Relaxed structures from a DFT study of B2H6 adsorbed on bare C54-TiSi2(001)

They can include metastable forms and reference structures, such as a clean host or a free molecule. Learned potentials proposed many of the starting structures, and made any amorphous part.

A slab (B2H6Si64Ti32), relaxed in r2SCAN+rVV10 with the first 48 atoms held:
104
Lattice="12.5473 0 0 -1.763 12.492 0 0 0 27" pbc="T T F"
Si 4.962 0.254 5
Ti 2.242 0.781 5
Si 12.07 1.307 5
Si 9.447 1.816 5
Ti 6.727 2.342 5
Si 4.008 2.869 5
Si 1.384 3.377 5
Ti 11.212 3.904 5
Si 8.493 4.43 5
Si 5.869 4.939 5
Ti 3.15 5.465 5
Si 0.43 5.992 5
Si 10.354 6.5 5
Ti 7.635 7.027 5
Si 4.915 7.553 5
Si 2.292 8.062 5
Ti -0.428 8.588 5
Si 9.4 9.115 5
Si 6.776 9.623 5
Ti 4.057 10.15 5
Si 1.337 10.676 5
Si -1.286 11.184 5
Ti 8.542 11.711 5
Si 5.822 12.238 5
Ti 0 0 7.127
Si 9.828 0.527 7.127
Si 7.204 1.035 7.127
Ti 4.485 1.562 7.127
Si 1.765 2.088 7.127
Si 11.689 2.596 7.127
Ti 8.97 3.123 7.127
Si 6.25 3.65 7.127
Si 3.627 4.158 7.127
Ti 0.907 4.684 7.127
Si 10.735 5.211 7.127
Si 8.112 5.719 7.127
Ti 5.392 6.246 7.127
Si 2.673 6.773 7.127
Si 0.049 7.281 7.127
Ti 9.877 7.808 7.127
Si 7.157 8.334 7.127
Si 4.534 8.842 7.127
Ti 1.815 9.369 7.127
Si -0.905 9.896 7.127
Si 9.019 10.404 7.127
Ti 6.299 10.931 7.127
Si 3.58 11.457 7.127
Si 0.956 11.965 7.127
Ti -0.882 6.253 9.238
Ti 8.088 9.37 9.247
Ti 4.515 12.49 9.245
Si 3.534 0.571 9.284
Si 0.91 1.081 9.277
Ti 10.759 1.563 9.341
Si 8.067 2.051 9.262
Si 5.429 2.543 9.286
Ti 2.697 3.121 9.268
Si -0.035 3.686 9.333
Si 9.887 4.182 9.261
Si 4.481 5.181 9.261
Si 1.851 5.673 9.287
Si 8.935 6.823 9.29
Si 6.299 7.319 9.26
Si 0.9 8.309 9.261
Si 10.82 8.799 9.283
Si 5.355 9.947 9.29
Si 2.728 10.439 9.261
Ti 0.028 10.924 9.316
Si 9.878 11.429 9.261
Si 7.248 11.915 9.291
Ti 7.179 4.683 9.352
Ti 3.603 7.807 9.355
Si 11.27 0.044 11.396
Ti 8.591 0.729 11.394
Si 3.222 1.887 11.422
Si 10.249 3.067 11.386
Si 7.728 3.166 11.393
Ti 5.046 3.867 11.38
Si 2.193 4.363 11.445
Ti 9.361 5.51 11.388
Si 6.679 6.226 11.395
Si 4.161 6.287 11.399
Ti 1.436 6.994 11.386
Si 11.235 7.481 11.436
Ti 5.77 8.645 11.389
Si 3.072 9.328 11.389
Si 0.549 9.445 11.392
Ti 10.41 10.106 11.395
Ti 2.181 11.753 11.4
Si -0.503 12.373 11.351
Si 5.861 1.179 11.467
Si -0.471 5.133 11.465
Si 8.516 8.183 11.467
Si 7.689 10.553 11.468
Si 4.909 11.308 11.47
Ti 0.379 2.352 11.551
H 0.928 1.502 13.389
H -0.079 3.33 13.37
B 0.564 2.5 13.962
H 1.544 3.048 14.646
H -0.16 2.111 15.005
B 0.821 2.66 15.679
H 1.415 1.802 16.244
H 0.406 3.63 16.224

A slab (B2H6Si64Ti32), relaxed in r2SCAN+rVV10 with the first 48 atoms held:
104
Lattice="12.5473 0 0 -1.763 12.492 0 0 0 27" pbc="T T F"
Si 4.962 0.254 5
Ti 2.242 0.781 5
Si 12.07 1.307 5
Si 9.447 1.816 5
Ti 6.727 2.342 5
Si 4.008 2.869 5
Si 1.384 3.377 5
Ti 11.212 3.904 5
Si 8.493 4.43 5
Si 5.869 4.939 5
Ti 3.15 5.465 5
Si 0.43 5.992 5
Si 10.354 6.5 5
Ti 7.635 7.027 5
Si 4.915 7.553 5
Si 2.292 8.062 5
Ti -0.428 8.588 5
Si 9.4 9.115 5
Si 6.776 9.623 5
Ti 4.057 10.15 5
Si 1.337 10.676 5
Si -1.286 11.184 5
Ti 8.542 11.711 5
Si 5.822 12.238 5
Ti 0 0 7.127
Si 9.828 0.527 7.127
Si 7.204 1.035 7.127
Ti 4.485 1.562 7.127
Si 1.765 2.088 7.127
Si 11.689 2.596 7.127
Ti 8.97 3.123 7.127
Si 6.25 3.65 7.127
Si 3.627 4.158 7.127
Ti 0.907 4.684 7.127
Si 10.735 5.211 7.127
Si 8.112 5.719 7.127
Ti 5.392 6.246 7.127
Si 2.673 6.773 7.127
Si 0.049 7.281 7.127
Ti 9.877 7.808 7.127
Si 7.157 8.334 7.127
Si 4.534 8.842 7.127
Ti 1.815 9.369 7.127
Si -0.905 9.896 7.127
Si 9.019 10.404 7.127
Ti 6.299 10.931 7.127
Si 3.58 11.457 7.127
Si 0.956 11.965 7.127
Ti 6.275 0 9.246
Ti 2.695 3.123 9.247
Ti -0.88 6.246 9.245
Ti 8.088 9.368 9.247
Si 3.538 0.579 9.291
Si 0.907 1.077 9.27
Si 8.064 2.054 9.263
Si 5.429 2.544 9.291
Si -0.036 3.697 9.305
Si 9.879 4.193 9.259
Ti 7.18 4.683 9.35
Si 4.484 5.176 9.262
Si 1.851 5.669 9.29
Si 8.933 6.824 9.29
Si 6.299 7.317 9.261
Si 0.907 8.3 9.262
Si 10.822 8.79 9.29
Si 5.355 9.948 9.291
Si 2.724 10.44 9.262
Ti 0.027 10.929 9.34
Si 9.883 11.419 9.259
Si 7.245 11.911 9.291
Ti 10.758 1.563 9.351
Ti 3.604 7.808 9.351
Si 11.286 0.028 11.385
Ti 8.604 0.731 11.389
Si 3.133 1.932 11.446
Ti 0.369 2.383 11.443
Si 10.233 3.094 11.388
Si 7.718 3.162 11.396
Ti 5.029 3.858 11.39
Ti 9.34 5.516 11.391
Si 6.658 6.212 11.393
Si 4.146 6.287 11.395
Ti 1.446 6.98 11.391
Ti 5.76 8.638 11.39
Si 3.07 9.33 11.393
Si 0.555 9.416 11.393
Ti 10.418 10.1 11.393
Ti 2.184 11.76 11.396
Si -0.504 12.431 11.382
Si 5.866 1.179 11.47
Si 2.265 4.312 11.457
Si -0.46 5.074 11.466
Si 11.248 7.434 11.462
Si 8.508 8.188 11.468
Si 7.675 10.546 11.469
Si 4.925 11.311 11.468
H 0.102 2.12 13.406
H 2.007 2.112 14.281
B 0.807 2.625 14.258
H 0.807 3.79 14.466
H 1.465 0.314 15.068
B 1.545 1.468 15.343
H 0.355 2.009 15.35
H 2.134 1.863 16.295

A slab (B2H6Si64Ti32), relaxed in r2SCAN+rVV10 with the first 48 atoms held:
104
Lattice="12.5473 0 0 -1.763 12.492 0 0 0 27" pbc="T T F"
Si 4.962 0.254 5
Ti 2.242 0.781 5
Si 12.07 1.307 5
Si 9.447 1.816 5
Ti 6.727 2.342 5
Si 4.008 2.869 5
Si 1.384 3.377 5
Ti 11.212 3.904 5
Si 8.493 4.43 5
Si 5.869 4.939 5
Ti 3.15 5.465 5
Si 0.43 5.992 5
Si 10.354 6.5 5
Ti 7.635 7.027 5
Si 4.915 7.553 5
Si 2.292 8.062 5
Ti -0.428 8.588 5
Si 9.4 9.115 5
Si 6.776 9.623 5
Ti 4.057 10.15 5
Si 1.337 10.676 5
Si -1.286 11.184 5
Ti 8.542 11.711 5
Si 5.822 12.238 5
Ti 0 0 7.127
Si 9.828 0.527 7.127
Si 7.204 1.035 7.127
Ti 4.485 1.562 7.127
Si 1.765 2.088 7.127
Si 11.689 2.596 7.127
Ti 8.97 3.123 7.127
Si 6.25 3.65 7.127
Si 3.627 4.158 7.127
Ti 0.907 4.684 7.127
Si 10.735 5.211 7.127
Si 8.112 5.719 7.127
Ti 5.392 6.246 7.127
Si 2.673 6.773 7.127
Si 0.049 7.281 7.127
Ti 9.877 7.808 7.127
Si 7.157 8.334 7.127
Si 4.534 8.842 7.127
Ti 1.815 9.369 7.127
Si -0.905 9.896 7.127
Si 9.019 10.404 7.127
Ti 6.299 10.931 7.127
Si 3.58 11.457 7.127
Si 0.956 11.965 7.127
Si 3.549 0.513 9.249
Si 9.87 4.207 9.25
Ti 11.654 6.252 9.247
Ti 8.085 9.367 9.244
Ti 4.53 12.48 9.245
Si 0.916 1.051 9.316
Si 8.073 2.058 9.258
Si 5.426 2.53 9.284
Ti 2.707 3.124 9.33
Si -0.033 3.701 9.319
Ti 7.165 4.682 9.347
Si 4.472 5.206 9.266
Si 1.831 5.734 9.252
Si 8.931 6.824 9.292
Si 6.301 7.32 9.258
Ti 3.609 7.809 9.327
Si 0.885 8.318 9.256
Si 10.82 8.799 9.292
Si 5.356 9.936 9.288
Si 2.748 10.421 9.255
Ti 0.024 10.933 9.316
Si 9.89 11.403 9.252
Si 7.252 11.909 9.286
Ti 10.759 1.562 9.364
Si 3.358 1.692 11.348
Si 2.126 4.585 11.349
Ti 8.594 0.73 11.376
Ti 0.407 2.402 11.439
Si 10.189 3.106 11.354
Si 7.661 3.154 11.396
Ti 5.014 3.868 11.351
Ti 9.346 5.524 11.398
Si 6.675 6.215 11.391
Si 4.155 6.329 11.414
Ti 1.417 7.05 11.403
Ti 5.769 8.633 11.399
Si 3.074 9.26 11.369
Si 0.531 9.49 11.362
Ti 10.405 10.092 11.409
Ti 2.225 11.699 11.402
Si 9.515 12.482 11.367
Si 5.907 1.155 11.491
Si -0.477 5.083 11.504
Si 11.25 7.431 11.461
Si 8.499 8.193 11.47
Si 7.654 10.549 11.466
Si 4.937 11.289 11.455
Si -0.483 12.389 11.456
H 11.932 2.172 13.238
H 1.445 2.534 13.226
B 0.458 2.123 13.796
H 0.661 0.967 14.388
H 0.339 2.851 14.903
B 0.539 1.692 15.483
H 12.084 1.369 16.032
H 1.596 1.721 16.023

A slab (B2H6Si64Ti32), relaxed in r2SCAN+rVV10 with the first 48 atoms held:
104
Lattice="12.5473 0 0 -1.763 12.492 0 0 0 27" pbc="T T F"
Si 4.962 0.254 5
Ti 2.242 0.781 5
Si 12.07 1.307 5
Si 9.447 1.816 5
Ti 6.727 2.342 5
Si 4.008 2.869 5
Si 1.384 3.377 5
Ti 11.212 3.904 5
Si 8.493 4.43 5
Si 5.869 4.939 5
Ti 3.15 5.465 5
Si 0.43 5.992 5
Si 10.354 6.5 5
Ti 7.635 7.027 5
Si 4.915 7.553 5
Si 2.292 8.062 5
Ti -0.428 8.588 5
Si 9.4 9.115 5
Si 6.776 9.623 5
Ti 4.057 10.15 5
Si 1.337 10.676 5
Si -1.286 11.184 5
Ti 8.542 11.711 5
Si 5.822 12.238 5
Ti 0 0 7.127
Si 9.828 0.527 7.127
Si 7.204 1.035 7.127
Ti 4.485 1.562 7.127
Si 1.765 2.088 7.127
Si 11.689 2.596 7.127
Ti 8.97 3.123 7.127
Si 6.25 3.65 7.127
Si 3.627 4.158 7.127
Ti 0.907 4.684 7.127
Si 10.735 5.211 7.127
Si 8.112 5.719 7.127
Ti 5.392 6.246 7.127
Si 2.673 6.773 7.127
Si 0.049 7.281 7.127
Ti 9.877 7.808 7.127
Si 7.157 8.334 7.127
Si 4.534 8.842 7.127
Ti 1.815 9.369 7.127
Si -0.905 9.896 7.127
Si 9.019 10.404 7.127
Ti 6.299 10.931 7.127
Si 3.58 11.457 7.127
Si 0.956 11.965 7.127
Ti 2.697 3.124 9.248
Ti 11.663 6.246 9.247
Ti 8.089 9.37 9.247
Ti 4.51 12.49 9.243
Si 3.541 0.579 9.293
Si 0.91 1.069 9.263
Si 8.062 2.05 9.259
Si 5.427 2.549 9.307
Si -0.036 3.702 9.29
Si 9.875 4.193 9.261
Si 4.483 5.173 9.27
Si 1.853 5.67 9.287
Si 8.932 6.826 9.292
Si 6.295 7.319 9.259
Ti 3.603 7.809 9.341
Si 0.905 8.297 9.261
Si 10.822 8.79 9.292
Si 5.356 9.947 9.288
Si 2.725 10.436 9.261
Si 9.879 11.42 9.261
Si 7.243 11.914 9.291
Ti 10.761 1.562 9.351
Ti 7.181 4.683 9.351
Ti 0.027 10.931 9.35
Si 11.282 0.033 11.393
Ti 8.598 0.729 11.393
Ti 0.361 2.386 11.39
Si 7.703 3.149 11.385
Si 10.22 3.084 11.394
Ti 5.021 3.87 11.44
Si 2.235 4.33 11.434
Ti 9.34 5.515 11.388
Si 6.659 6.22 11.386
Si 4.143 6.316 11.386
Ti 1.447 6.98 11.396
Ti 5.761 8.641 11.392
Si 3.071 9.317 11.391
Si 0.556 9.407 11.392
Ti 10.416 10.099 11.391
Ti 2.183 11.75 11.389
Si -0.515 12.451 11.396
Si 5.847 1.161 11.464
Si 3.14 1.937 11.462
Si -0.465 5.066 11.469
Si 11.258 7.425 11.47
Si 8.5 8.194 11.471
Si 7.673 10.552 11.468
Si 4.93 11.297 11.455
H 5.336 4.03 13.411
H 4.489 2.27 14.176
B 4.602 3.565 14.263
H 3.586 4.098 14.554
H 6.35 1.831 14.892
B 5.304 2.284 15.226
H 5.401 3.587 15.325
H 4.699 1.885 16.167

A slab (B2H6Si64Ti32), relaxed in r2SCAN+rVV10 with the first 48 atoms held:
104
Lattice="12.5473 0 0 -1.763 12.492 0 0 0 27" pbc="T T F"
Si 4.962 0.254 5
Ti 2.242 0.781 5
Si 12.07 1.307 5
Si 9.447 1.816 5
Ti 6.727 2.342 5
Si 4.008 2.869 5
Si 1.384 3.377 5
Ti 11.212 3.904 5
Si 8.493 4.43 5
Si 5.869 4.939 5
Ti 3.15 5.465 5
Si 0.43 5.992 5
Si 10.354 6.5 5
Ti 7.635 7.027 5
Si 4.915 7.553 5
Si 2.292 8.062 5
Ti -0.428 8.588 5
Si 9.4 9.115 5
Si 6.776 9.623 5
Ti 4.057 10.15 5
Si 1.337 10.676 5
Si -1.286 11.184 5
Ti 8.542 11.711 5
Si 5.822 12.238 5
Ti 0 0 7.127
Si 9.828 0.527 7.127
Si 7.204 1.035 7.127
Ti 4.485 1.562 7.127
Si 1.765 2.088 7.127
Si 11.689 2.596 7.127
Ti 8.97 3.123 7.127
Si 6.25 3.65 7.127
Si 3.627 4.158 7.127
Ti 0.907 4.684 7.127
Si 10.735 5.211 7.127
Si 8.112 5.719 7.127
Ti 5.392 6.246 7.127
Si 2.673 6.773 7.127
Si 0.049 7.281 7.127
Ti 9.877 7.808 7.127
Si 7.157 8.334 7.127
Si 4.534 8.842 7.127
Ti 1.815 9.369 7.127
Si -0.905 9.896 7.127
Si 9.019 10.404 7.127
Ti 6.299 10.931 7.127
Si 3.58 11.457 7.127
Si 0.956 11.965 7.127
Ti 6.273 0.007 9.243
Ti -0.87 6.246 9.242
Si 6.288 7.327 9.224
Ti 8.099 9.367 9.243
Si 3.546 0.578 9.291
Si 0.911 1.064 9.259
Ti 10.76 1.555 9.313
Si 8.04 2.078 9.281
Si 5.432 2.577 9.336
Ti 2.688 3.124 9.26
Si -0.044 3.7 9.289
Si 9.897 4.183 9.297
Ti 7.183 4.677 9.348
Si 4.485 5.175 9.286
Si 1.857 5.676 9.29
Si 8.931 6.797 9.322
Ti 3.596 7.82 9.305
Si 0.9 8.3 9.262
Si 10.824 8.791 9.291
Si 5.356 9.94 9.287
Si 2.727 10.436 9.264
Ti 0.026 10.929 9.348
Si 9.878 11.424 9.258
Si 7.246 11.92 9.284
Si 6.653 6.222 11.281
Si 11.285 0.068 11.372
Ti 8.598 0.753 11.389
Si 5.911 1.217 11.446
Si 3.194 1.877 11.44
Ti 0.385 2.384 11.392
Si 10.213 2.964 11.387
Si 2.241 4.359 11.436
Si -0.502 5.017 11.443
Si 4.091 6.383 11.354
Ti 1.407 6.977 11.403
Si 8.52 8.163 11.449
Ti 5.772 8.619 11.396
Si 3.092 9.289 11.382
Si 0.561 9.423 11.386
Ti 10.396 10.105 11.389
Si 7.633 10.583 11.43
Si 4.966 11.276 11.436
Ti 2.223 11.757 11.396
Si -0.489 12.45 11.383
Si 7.711 3.266 11.526
Ti 9.308 5.469 11.509
Si 11.185 7.421 11.455
Ti 4.967 3.909 11.594
H 5.589 2.998 13.402
B 7.825 4.092 13.394
H 4.971 4.925 13.386
H 8.519 5.14 13.426
B 5.672 4.087 13.953
H 6.821 4.731 13.981
H 8.237 3.297 14.192
H 5.428 4.008 15.118

A slab (B2H6Si64Ti32), relaxed in r2SCAN+rVV10 with the first 48 atoms held:
104
Lattice="12.5473 0 0 -1.763 12.492 0 0 0 27" pbc="T T F"
Si 4.962 0.254 5
Ti 2.242 0.781 5
Si 12.07 1.307 5
Si 9.447 1.816 5
Ti 6.727 2.342 5
Si 4.008 2.869 5
Si 1.384 3.377 5
Ti 11.212 3.904 5
Si 8.493 4.43 5
Si 5.869 4.939 5
Ti 3.15 5.465 5
Si 0.43 5.992 5
Si 10.354 6.5 5
Ti 7.635 7.027 5
Si 4.915 7.553 5
Si 2.292 8.062 5
Ti -0.428 8.588 5
Si 9.4 9.115 5
Si 6.776 9.623 5
Ti 4.057 10.15 5
Si 1.337 10.676 5
Si -1.286 11.184 5
Ti 8.542 11.711 5
Si 5.822 12.238 5
Ti 0 0 7.127
Si 9.828 0.527 7.127
Si 7.204 1.035 7.127
Ti 4.485 1.562 7.127
Si 1.765 2.088 7.127
Si 11.689 2.596 7.127
Ti 8.97 3.123 7.127
Si 6.25 3.65 7.127
Si 3.627 4.158 7.127
Ti 0.907 4.684 7.127
Si 10.735 5.211 7.127
Si 8.112 5.719 7.127
Ti 5.392 6.246 7.127
Si 2.673 6.773 7.127
Si 0.049 7.281 7.127
Ti 9.877 7.808 7.127
Si 7.157 8.334 7.127
Si 4.534 8.842 7.127
Ti 1.815 9.369 7.127
Si -0.905 9.896 7.127
Si 9.019 10.404 7.127
Ti 6.299 10.931 7.127
Si 3.58 11.457 7.127
Si 0.956 11.965 7.127
Ti 6.27 0.003 9.238
Ti 2.689 3.12 9.246
Si 6.304 7.322 9.225
Ti 8.094 9.378 9.231
Si 3.542 0.584 9.294
Si 0.906 1.071 9.259
Ti 10.745 1.566 9.318
Si 8.043 2.077 9.28
Si 5.437 2.562 9.325
Si -0.047 3.695 9.293
Si 9.894 4.204 9.296
Si 4.494 5.172 9.28
Si 1.859 5.664 9.287
Ti -0.87 6.251 9.256
Si 8.938 6.798 9.334
Ti 3.6 7.807 9.336
Si 0.908 8.302 9.261
Si 10.821 8.798 9.289
Si 5.357 9.939 9.287
Si 2.72 10.439 9.262
Ti 0.026 10.928 9.348
Si 9.874 11.433 9.257
Si 7.244 11.924 9.278
Ti 7.188 4.681 9.351
Si 6.651 6.211 11.284
Si 11.295 0.087 11.37
Ti 8.592 0.744 11.383
Si 5.921 1.211 11.443
Ti 0.388 2.387 11.405
Si 10.177 2.99 11.375
Si -0.465 4.991 11.431
Si 4.11 6.325 11.383
Ti 1.431 6.971 11.385
Si 11.174 7.484 11.441
Si 8.508 8.208 11.436
Ti 5.791 8.623 11.388
Si 3.092 9.321 11.386
Si 0.555 9.406 11.393
Ti 10.394 10.121 11.39
Si 7.629 10.597 11.42
Si 4.967 11.282 11.438
Ti 2.211 11.766 11.389
Si -0.484 12.451 11.376
Si 3.154 1.931 11.466
Si 7.641 3.225 11.536
Ti 5.037 3.897 11.508
Si 2.288 4.318 11.455
Ti 9.367 5.513 11.597
B 6.974 3.766 13.395
H 5.766 4.101 13.441
H 9.405 4.438 13.429
H 8.576 6.284 13.355
B 8.61 5.209 13.948
H 7.328 4.907 13.967
H 7.186 2.894 14.191
H 8.823 5.346 15.115

A slab (B2H6Si64Ti32), relaxed in rev-vdW-DF2 with the first 48 atoms held:
104
Lattice="12.6175 0 0 -1.7729 12.5619 0 0 0 27.1512" pbc="T T F"
Si 4.99 0.255 5.028
Ti 2.255 0.785 5.028
Si 12.138 1.314 5.028
Si 9.5 1.826 5.028
Ti 6.765 2.355 5.028
Si 4.03 2.885 5.028
Si 1.392 3.396 5.028
Ti 11.275 3.926 5.028
Si 8.541 4.455 5.028
Si 5.902 4.967 5.028
Ti 3.168 5.496 5.028
Si 0.432 6.026 5.028
Si 10.412 6.536 5.028
Ti 7.678 7.066 5.028
Si 4.942 7.595 5.028
Si 2.305 8.107 5.028
Ti -0.43 8.636 5.028
Si 9.453 9.166 5.028
Si 6.814 9.677 5.028
Ti 4.08 10.207 5.028
Si 1.344 10.736 5.028
Si -1.293 11.247 5.028
Ti 8.59 11.777 5.028
Si 5.855 12.306 5.028
Ti 0 0 7.167
Si 9.883 0.53 7.167
Si 7.244 1.041 7.167
Ti 4.51 1.571 7.167
Si 1.775 2.1 7.167
Si 11.755 2.611 7.167
Ti 9.02 3.141 7.167
Si 6.285 3.67 7.167
Si 3.647 4.181 7.167
Ti 0.912 4.71 7.167
Si 10.795 5.24 7.167
Si 8.157 5.751 7.167
Ti 5.422 6.281 7.167
Si 2.688 6.811 7.167
Si 0.049 7.322 7.167
Ti 9.932 7.852 7.167
Si 7.197 8.381 7.167
Si 4.559 8.892 7.167
Ti 1.825 9.421 7.167
Si -0.91 9.951 7.167
Si 9.069 10.462 7.167
Ti 6.334 10.992 7.167
Si 3.6 11.521 7.167
Si 0.961 12.032 7.167
Si 3.575 0.518 9.302
Si 8.12 2.078 9.31
Si 5.45 2.549 9.331
Si 9.921 4.226 9.303
Si 4.503 5.236 9.316
Si 1.834 5.764 9.304
Ti 11.722 6.286 9.298
Si 8.988 6.861 9.341
Si 6.333 7.354 9.311
Si 0.896 8.372 9.309
Si 10.872 8.848 9.342
Ti 8.129 9.42 9.297
Si 5.393 9.989 9.338
Si 2.756 10.472 9.309
Si 9.949 11.473 9.304
Si 7.283 11.979 9.335
Ti 4.553 12.552 9.296
Si 0.915 1.053 9.367
Ti 10.817 1.572 9.409
Ti 2.722 3.141 9.377
Si -0.028 3.717 9.366
Ti 7.206 4.709 9.389
Ti 3.629 7.851 9.375
Ti 0.023 10.995 9.363
Si 11.331 0.005 11.432
Ti 8.633 0.744 11.428
Si 3.355 1.706 11.417
Si 10.249 3.107 11.42
Ti 5.031 3.892 11.408
Si 2.148 4.603 11.419
Si 3.094 9.296 11.442
Si 0.528 9.559 11.432
Si 5.929 1.178 11.548
Ti 0.415 2.41 11.492
Si 7.697 3.198 11.46
Ti 9.403 5.549 11.451
Si 6.722 6.228 11.456
Si 4.174 6.375 11.476
Ti 1.413 7.088 11.452
Si 11.302 7.473 11.525
Si 8.569 8.232 11.532
Ti 5.807 8.673 11.45
Ti 10.46 10.157 11.46
Si 7.674 10.62 11.529
Si 4.973 11.347 11.52
Ti 2.242 11.765 11.452
Si -0.48 12.443 11.525
Si -0.474 5.093 11.567
H 12 2.172 13.276
H 1.457 2.537 13.267
B 0.462 2.126 13.84
H 0.667 0.965 14.435
H 0.341 2.861 14.95
B 0.536 1.696 15.534
H 12.142 1.373 16.08
H 1.596 1.724 16.086

A slab (B2H6Si64Ti32), relaxed in vdW-DF2 with the first 48 atoms held:
104
Lattice="12.8861 0 0 -1.8106 12.8293 0 0 0 27.729" pbc="T T F"
Si 5.096 0.261 5.135
Ti 2.303 0.802 5.135
Si 12.396 1.342 5.135
Si 9.702 1.865 5.135
Ti 6.909 2.405 5.135
Si 4.116 2.946 5.135
Si 1.421 3.468 5.135
Ti 11.515 4.009 5.135
Si 8.722 4.55 5.135
Si 6.028 5.072 5.135
Ti 3.235 5.613 5.135
Si 0.442 6.154 5.135
Si 10.634 6.676 5.135
Ti 7.841 7.217 5.135
Si 5.048 7.757 5.135
Si 2.354 8.28 5.135
Ti -0.44 8.82 5.135
Si 9.654 9.361 5.135
Si 6.959 9.883 5.135
Ti 4.166 10.424 5.135
Si 1.373 10.964 5.135
Si -1.321 11.486 5.135
Ti 8.773 12.027 5.135
Si 5.979 12.568 5.135
Ti 0 0 7.319
Si 10.093 0.541 7.319
Si 7.399 1.063 7.319
Ti 4.606 1.604 7.319
Si 1.813 2.144 7.319
Si 12.005 2.666 7.319
Ti 9.212 3.207 7.319
Si 6.419 3.749 7.319
Si 3.725 4.27 7.319
Ti 0.931 4.811 7.319
Si 11.025 5.352 7.319
Si 8.331 5.873 7.319
Ti 5.538 6.415 7.319
Si 2.745 6.956 7.319
Si 0.05 7.478 7.319
Ti 10.144 8.019 7.319
Si 7.35 8.559 7.319
Si 4.656 9.081 7.319
Ti 1.864 9.622 7.319
Si -0.929 10.163 7.319
Si 9.262 10.685 7.319
Ti 6.469 11.226 7.319
Si 3.677 11.766 7.319
Si 0.982 12.288 7.319
Si 5.607 2.66 9.446
Si 3.592 0.53 9.495
Ti 11.049 1.588 9.548
Ti 2.826 3.179 9.515
Si -0.007 3.782 9.536
Si 10.234 4.224 9.485
Ti 7.397 4.821 9.521
Si 4.69 5.388 9.543
Si 1.885 5.816 9.453
Si 9.359 6.915 9.478
Si 6.408 7.52 9.452
Si 1.017 8.504 9.455
Si 10.951 9.11 9.483
Si 5.519 10.219 9.461
Ti 0.004 11.231 9.542
Si 10.047 11.794 9.486
Si 7.401 12.249 9.541
Ti 6.387 0.037 9.593
Si 0.997 1.072 9.584
Si 8.209 2.182 9.553
Ti -0.866 6.418 9.602
Ti 3.715 8.015 9.559
Ti 8.278 9.619 9.605
Si 2.733 10.634 9.555
Si 7.845 7.101 11.364
Si -0.397 8.927 11.371
Si 4.443 1.683 11.507
Ti 8.729 0.845 11.634
Ti 5.316 4.04 11.595
Si 2.6 4.778 11.56
Ti 9.843 5.556 11.602
Ti 1.566 7.181 11.594
Ti 5.888 8.816 11.598
Ti 10.498 10.465 11.607
Si 11.761 0.119 11.678
Ti 0.308 2.393 11.701
Si 10.404 3.023 11.674
Si 7.988 3.453 11.728
Si 4.822 11.138 11.654
Ti 2.263 11.982 11.661
Si -0.402 12.704 11.725
Si 0.082 4.963 11.778
Si 4.464 6.518 11.762
Si 2.936 9.449 11.75
Si 7.428 11.107 11.793
Si 6.272 0.483 12.539
Si -0.975 6.905 12.579
Si 8.43 9.127 12.565
H 1.746 2.59 13.416
H -0.271 2.314 13.795
B 0.835 2.56 14.181
H 0.814 3.643 14.918
H 1.13 1.721 15.149
B 1.122 2.81 15.901
H 2.226 3.031 16.256
H 0.205 2.753 16.642

A slab (B2H6Si64Ti32), relaxed in optB88-vdW with the first 48 atoms held:
104
Lattice="12.6778 0 0 -1.7814 12.6219 0 0 0 27.2808" pbc="T T F"
Si 5.014 0.257 5.052
Ti 2.265 0.789 5.052
Si 12.195 1.321 5.052
Si 9.545 1.835 5.052
Ti 6.797 2.366 5.052
Si 4.05 2.899 5.052
Si 1.398 3.412 5.052
Ti 11.329 3.945 5.052
Si 8.581 4.476 5.052
Si 5.93 4.99 5.052
Ti 3.183 5.522 5.052
Si 0.434 6.054 5.052
Si 10.462 6.568 5.052
Ti 7.714 7.1 5.052
Si 4.966 7.632 5.052
Si 2.316 8.146 5.052
Ti -0.433 8.677 5.052
Si 9.498 9.21 5.052
Si 6.847 9.723 5.052
Ti 4.099 10.256 5.052
Si 1.351 10.787 5.052
Si -1.299 11.3 5.052
Ti 8.631 11.833 5.052
Si 5.883 12.365 5.052
Ti 0 0 7.201
Si 9.93 0.532 7.201
Si 7.279 1.046 7.201
Ti 4.532 1.578 7.201
Si 1.783 2.11 7.201
Si 11.811 2.623 7.201
Ti 9.063 3.156 7.201
Si 6.315 3.688 7.201
Si 3.665 4.201 7.201
Ti 0.916 4.733 7.201
Si 10.847 5.265 7.201
Si 8.196 5.779 7.201
Ti 5.448 6.311 7.201
Si 2.701 6.843 7.201
Si 0.049 7.357 7.201
Ti 9.98 7.889 7.201
Si 7.231 8.421 7.201
Si 4.581 8.934 7.201
Ti 1.834 9.466 7.201
Si -0.914 9.999 7.201
Si 9.113 10.512 7.201
Ti 6.364 11.045 7.201
Si 3.617 11.576 7.201
Si 0.966 12.089 7.201
Si 3.581 0.534 9.345
Si 9.969 4.244 9.347
Si 1.852 5.776 9.338
Ti 11.778 6.313 9.335
Si 6.359 7.388 9.348
Si 0.906 8.406 9.344
Ti 8.17 9.468 9.332
Si 2.766 10.523 9.346
Si 10 11.53 9.348
Ti 4.573 12.608 9.336
Si 0.918 1.075 9.409
Si 8.166 2.084 9.352
Si 5.477 2.56 9.366
Ti 2.738 3.152 9.417
Si -0.034 3.738 9.398
Ti 7.244 4.732 9.429
Si 4.532 5.256 9.356
Si 9.036 6.9 9.388
Ti 3.648 7.886 9.434
Si 10.921 8.882 9.387
Si 5.419 10.044 9.365
Ti 0.023 11.052 9.42
Si 7.317 12.03 9.368
Ti 10.868 1.578 9.46
Ti 5.098 3.914 11.444
Ti 8.678 0.735 11.459
Si 3.496 1.74 11.481
Ti 0.389 2.439 11.532
Si 10.255 3.123 11.475
Si 7.719 3.181 11.509
Si 2.147 4.617 11.458
Ti 9.462 5.586 11.486
Si 6.795 6.301 11.506
Si 4.241 6.37 11.528
Ti 1.453 7.113 11.473
Ti 5.816 8.72 11.47
Si 3.071 9.367 11.492
Si 0.513 9.551 11.477
Ti 10.505 10.192 11.489
Ti 2.232 11.821 11.477
Si 9.621 12.608 11.49
Si -0.456 5.116 11.622
Si 11.406 7.449 11.617
Si 8.559 8.338 11.623
Si 7.706 10.679 11.58
Si 4.986 11.36 11.563
Si -0.475 12.567 11.563
Si 6 1.068 11.673
H 1.461 2.548 13.324
H 12.069 2.228 13.376
B 0.471 2.194 13.922
H 0.66 1.054 14.549
H 0.383 2.961 15.005
B 0.572 1.817 15.629
H 12.25 1.532 16.206
H 1.64 1.841 16.151
